Relaxed point defects in SnTe5MgCa3 (P3m1)

Each is one defect in a periodic cell, named by the atoms that it adds and removes. Nearby atoms may have rearranged, and its site needn't be the most stable one. Unless it was free, the lattice is the bulk crystal's, which may come from another functional.

One interstitial H atom (Ca24HMg8Sn8Te40, charge +1), loosely relaxed in r2SCAN+rVV10:
81
Lattice="8.8505 0 0 4.4252 7.6647 0 0 0 36.3912" pbc="T T T"
Sn 4.433 7.652 0.019
Te 4.501 2.59 1.784
Te 8.909 2.579 1.945
Te 6.696 6.428 1.941
Te 11.1 6.396 1.926
Mg 2.395 1.369 3.33
Mg 6.576 1.395 3.401
Mg 4.504 4.989 3.391
Mg 8.866 5.115 3.481
Te 12.942 7.458 5.054
Te 4.4 0.028 5.154
Te 2.228 3.755 5.154
Te 6.607 3.809 5.161
H 0.995 0.519 5.972
Sn 6.552 1.234 7.129
Sn 2.368 1.36 7.14
Sn 4.371 5.026 7.123
Sn 8.802 5.067 7.099
Te 8.805 2.477 8.936
Te 6.576 6.307 8.936
Te 4.291 2.441 8.97
Te 10.967 6.298 8.963
Mg 11.015 3.809 10.638
Mg 4.417 7.629 10.587
Mg 8.834 7.589 10.635
Mg 6.787 3.898 10.659
Te 2.233 1.26 12.217
Te 6.653 1.296 12.17
Te 4.462 5.084 12.182
Te 8.901 5.116 12.273
Ca 4.461 0.024 14.19
Ca 2.27 3.815 14.192
Ca 6.661 3.825 14.189
Ca 4.449 7.659 14.152
Te 8.887 2.549 15.979
Te 4.47 2.559 16.007
Te 6.668 6.393 15.979
Te 11.104 6.39 15.983
Ca 2.243 1.275 17.861
Ca 6.681 1.274 17.867
Ca 4.462 5.117 17.866
Ca 8.883 5.109 17.85
Te 0.038 0.001 19.699
Te 2.245 3.833 19.691
Te 6.676 3.834 19.695
Te 8.884 7.663 19.691
Ca 4.457 2.554 21.553
Ca 8.882 2.555 21.558
Ca 6.67 6.387 21.557
Ca 11.093 6.387 21.556
Te 2.242 1.278 23.406
Te 6.665 1.278 23.405
Te 4.454 5.108 23.405
Te 8.878 5.11 23.404
Ca 2.24 3.833 25.243
Ca 6.667 3.832 25.242
Ca 4.453 7.664 25.244
Ca 8.879 7.663 25.242
Te 4.453 2.552 27.099
Te 8.877 2.553 27.107
Te 6.667 6.383 27.104
Te 11.086 6.384 27.107
Ca 2.244 1.276 28.924
Ca 6.66 1.276 28.927
Ca 4.452 5.103 28.924
Ca 8.874 5.106 28.934
Te 2.238 3.823 30.816
Te 6.653 3.822 30.822
Te 4.449 7.655 30.801
Te 8.871 7.66 30.822
Ca 4.438 2.546 32.648
Ca 8.87 2.531 32.619
Ca 6.642 6.386 32.623
Ca 11.096 6.387 32.618
Te 8.853 5.084 34.514
Te 2.196 1.244 34.564
Te 6.641 1.252 34.564
Te 4.419 5.093 34.568
Sn 6.693 3.839 36.324
Sn 8.86 7.616 36.343
Sn 11.043 3.844 36.352

One interstitial H atom (Ca24HMg8Sn8Te40, charge -1), relaxed in r2SCAN+rVV10:
81
Lattice="8.8505 0 0 4.4252 7.6647 0 0 0 36.3912" pbc="T T T"
Sn 13.231 7.632 -0.001
Te 4.488 2.603 1.921
Te 8.897 2.602 1.917
Te 6.693 6.422 1.917
Te 11.111 6.428 1.991
Mg 2.253 1.309 3.422
Mg 6.683 1.333 3.461
Mg 4.49 5.133 3.459
Mg 8.868 5.128 3.461
Te 0.006 0.006 5.172
Te 4.416 0.009 5.172
Te 2.213 3.829 5.17
Te 6.639 3.836 5.185
Sn 2.188 1.264 7.046
Sn 6.609 1.255 7.061
Sn 4.391 5.096 7.061
Sn 8.827 5.096 7.061
Te 4.359 2.494 8.969
Te 8.78 2.496 8.967
Te 6.57 6.325 8.967
Te 10.994 6.327 8.973
Mg 6.602 3.8 10.521
Mg 11.028 3.798 10.523
Mg 8.812 7.634 10.524
Mg 13.242 7.634 10.523
Te 2.21 1.275 12.218
Te 6.635 1.273 12.219
Te 4.423 5.107 12.219
Te 8.848 5.106 12.216
Ca 0.006 0.005 14.115
Ca 4.431 0.004 14.115
Ca 2.218 3.837 14.115
Ca 6.644 3.836 14.114
Te 4.429 2.558 15.973
Te 8.855 2.557 15.973
Te 6.642 6.39 15.972
Te 11.068 6.39 15.972
Ca 2.216 1.279 17.827
Ca 6.641 1.279 17.824
Ca 4.428 5.113 17.824
Ca 8.855 5.113 17.825
Te 0 0 19.682
Te 4.429 0.001 19.684
Te 2.216 3.835 19.684
Te 6.641 3.834 19.68
Ca 8.851 2.555 21.549
Ca 6.639 6.387 21.548
Ca 4.429 2.555 21.55
Ca 11.065 6.388 21.56
Te 2.217 1.278 23.379
Te 6.643 1.289 23.389
Te 4.439 5.106 23.387
Te 8.846 5.106 23.387
Ca 0.004 -0.001 25.262
Ca 2.216 3.832 25.257
Ca 6.643 3.832 25.306
Ca 8.854 7.664 25.258
Te 11.071 6.387 27.045
Te 4.395 2.536 27.089
Te 8.903 2.534 27.104
Te 6.647 6.441 27.104
Ca 6.644 1.336 28.903
Ca 4.483 5.082 28.908
Ca 8.822 5.09 28.921
Ca 2.204 1.258 29.274
Te 11.092 4.009 30.712
Te 9.033 7.596 30.717
Te 13.099 7.566 30.728
Te 6.658 3.836 30.879
H 2.179 1.244 31.833
Ca 4.195 2.413 32.546
Ca 9.097 2.413 32.529
Ca 6.644 6.662 32.524
Ca 11.062 6.38 32.713
Te 6.627 1.281 34.524
Te 4.435 5.078 34.518
Te 8.806 5.075 34.509
Te 2.196 1.259 34.798
Sn 6.639 3.827 36.333
Sn 11.074 3.89 36.383
Sn 8.91 7.639 36.383

One interstitial H atom (Ca24HMg8Sn8Te40, atomic moments summing to 0.6 μB), loosely relaxed in r2SCAN+rVV10:
81
Lattice="8.8505 0 0 4.4252 7.6647 0 0 0 36.3912" pbc="T T T"
Sn 6.629 3.809 0.009
Sn 4.431 7.651 0.029
Te 4.426 2.556 1.844
Te 11.056 6.38 1.839
Te 8.881 2.582 1.904
Te 6.682 6.402 1.91
Mg 6.536 1.327 3.425
Mg 4.422 4.996 3.427
Mg 2.197 1.259 3.54
Mg 8.886 5.122 3.506
Te 12.968 7.487 4.926
Te 6.625 3.824 5.128
Te 4.395 0.016 5.164
Te 2.207 3.768 5.163
H 1.243 0.613 6.048
Sn 6.613 1.248 7.063
Sn 4.398 5.074 7.066
Sn 8.822 5.077 7.081
Sn 2.405 1.365 7.289
Te 8.855 2.475 8.936
Te 6.599 6.374 8.938
Te 11.01 6.323 8.959
Te 4.584 2.609 9.092
Mg 2.246 3.806 10.566
Mg 6.74 3.859 10.604
Mg 4.411 7.633 10.574
Mg 8.868 7.66 10.568
Te 2.25 1.276 12.205
Te 6.688 1.271 12.248
Te 4.469 5.126 12.244
Te 8.897 5.114 12.221
Ca 4.465 0.006 14.144
Ca 2.258 3.833 14.142
Ca 0.041 0.002 14.152
Ca 6.677 3.833 14.156
Te 4.459 2.553 15.993
Te 8.892 2.557 15.993
Te 6.679 6.389 15.994
Te 11.096 6.385 15.991
Ca 2.248 1.276 17.845
Ca 6.673 1.274 17.84
Ca 4.458 5.111 17.84
Ca 8.887 5.109 17.843
Te 2.246 3.831 19.697
Te 6.668 3.829 19.693
Te 4.457 7.663 19.695
Te 8.885 7.662 19.696
Ca 4.454 2.551 21.546
Ca 8.879 2.552 21.545
Ca 6.667 6.384 21.545
Ca 11.093 6.385 21.547
Te 2.236 1.273 23.4
Te 6.663 1.274 23.401
Te 4.451 5.105 23.4
Te 8.874 5.106 23.398
Ca 2.234 3.828 25.243
Ca 6.662 3.827 25.245
Ca 4.448 7.658 25.247
Ca 8.874 7.658 25.243
Te 4.444 2.546 27.093
Te 8.872 2.548 27.1
Te 6.661 6.378 27.099
Te 11.081 6.378 27.096
Ca 2.232 1.268 28.945
Ca 6.648 1.266 28.94
Ca 4.438 5.096 28.938
Ca 8.868 5.1 28.951
Te 2.228 3.816 30.806
Te 6.641 3.813 30.8
Te 4.43 7.645 30.789
Te 8.861 7.652 30.808
Ca 8.845 2.525 32.638
Ca 6.623 6.37 32.64
Ca 4.424 2.535 32.668
Ca 11.069 6.371 32.653
Te 2.171 1.233 34.521
Te 6.623 1.242 34.544
Te 4.404 5.083 34.545
Te 8.814 5.069 34.51
Sn 11.006 3.828 36.372
Sn 8.828 7.602 36.366
